Relaxed structures: P312 SrGeTeO6(11-22) on Cmc21 Ag5SbS4(110)

1 cell of SrGeTeO6(11-22) on 1 of Ag5SbS4(110), with [11-2-3] along [1-10]; the film is strained by −1.6% and −2.2% in the plane and +1.7% along its normal. The learned potential PET-MAD placed the film on the substrate, for up to three pairs of terminations. DFT then relaxed up to 6 Å on each side of the interface, with the rest of the substrate held and the rest of the film rigid, and the same atoms of each slab alone.

The strained slab of P312 SrGeTeO6(11-22) alone (10 Ge, 60 O, 10 Sr and 10 Te atoms), relaxed in r2SCAN+rVV10:
90
Lattice="7.2866 0 0 0 8.5809 0 0 0 32" pbc="T T F"
O 0.099 0.044 6.55
O 5.567 2.096 7.181
O 5.537 6.641 7.271
Sr 3.844 8.456 7.715
Te 7.18 1.469 7.784
Ge 7.067 7.212 7.816
O 1.8 1.67 7.96
O 1.669 7.057 7.958
O 2.187 4.356 8.249
Sr 5.22 4.423 8.804
O 6.714 0.074 8.984
O 7.236 2.85 9.106
O 7.161 5.922 9.188
Ge 1.819 2.952 9.43
Te 1.764 5.791 9.449
O 3.666 2.718 9.783
O 3.648 6.1 9.763
O 3.876 0.077 10.12
O 1.551 4.341 10.668
O 1.669 1.709 10.832
O 1.684 7.053 10.89
Te 3.528 1.542 11.31
Ge 3.522 7.231 11.3
Sr 7.211 0.081 11.458
O 5.343 7.09 11.732
O 5.375 1.699 11.783
O 5.596 4.376 11.993
O 3.124 0.07 12.49
O 3.387 2.825 12.731
O 3.368 6.025 12.731
Ge 5.222 2.957 13.183
Sr 1.579 4.405 13.182
Te 5.221 5.831 13.183
O 7.057 2.829 13.638
O 7.075 6.022 13.633
O 0.031 0.07 13.876
O 4.83 4.36 14.367
O 5.075 1.734 14.609
O 5.093 7.116 14.608
Sr 3.286 0.114 15.06
Te 6.928 1.541 15.061
Ge 6.929 7.247 15.06
O 1.495 1.732 15.511
O 1.477 7.119 15.516
O 1.738 4.36 15.753
O 6.537 0.07 16.245
O 6.8 2.825 16.486
O 6.782 6.025 16.486
Ge 1.35 2.957 16.938
Sr 4.993 4.405 16.938
Te 1.348 5.831 16.939
O 3.184 2.829 17.394
O 3.202 6.022 17.389
O 3.445 0.07 17.631
O 0.958 4.36 18.123
O 1.202 1.734 18.364
O 1.22 7.116 18.364
Sr 6.7 0.114 18.816
Te 3.055 1.541 18.816
Ge 3.056 7.247 18.816
O 4.909 1.732 19.267
O 4.891 7.119 19.271
O 5.152 4.36 19.509
O 2.682 0.08 20.01
O 2.898 5.984 20.209
O 2.934 2.808 20.268
Sr 1.069 4.372 20.552
Ge 4.756 2.939 20.701
Te 4.751 5.834 20.697
O 6.596 2.767 21.108
O 6.616 5.998 21.179
O 6.727 0.044 21.334
O 4.406 4.362 21.887
O 4.624 1.804 22.233
O 4.612 7.017 22.224
Te 6.514 1.503 22.56
Ge 6.462 7.24 22.582
O 1.125 1.629 22.829
O 1.049 7.159 22.91
O 1.575 4.354 23.037
Sr 3.074 0.138 23.234
O 6.086 0.06 23.764
O 6.479 5.953 24.042
O 6.611 2.77 24.056
Ge 1.212 2.916 24.21
Te 1.108 5.763 24.233
Sr 4.409 4.172 24.285
O 2.745 2.342 24.752
O 2.735 6.381 24.835
O 0.898 4.323 25.478
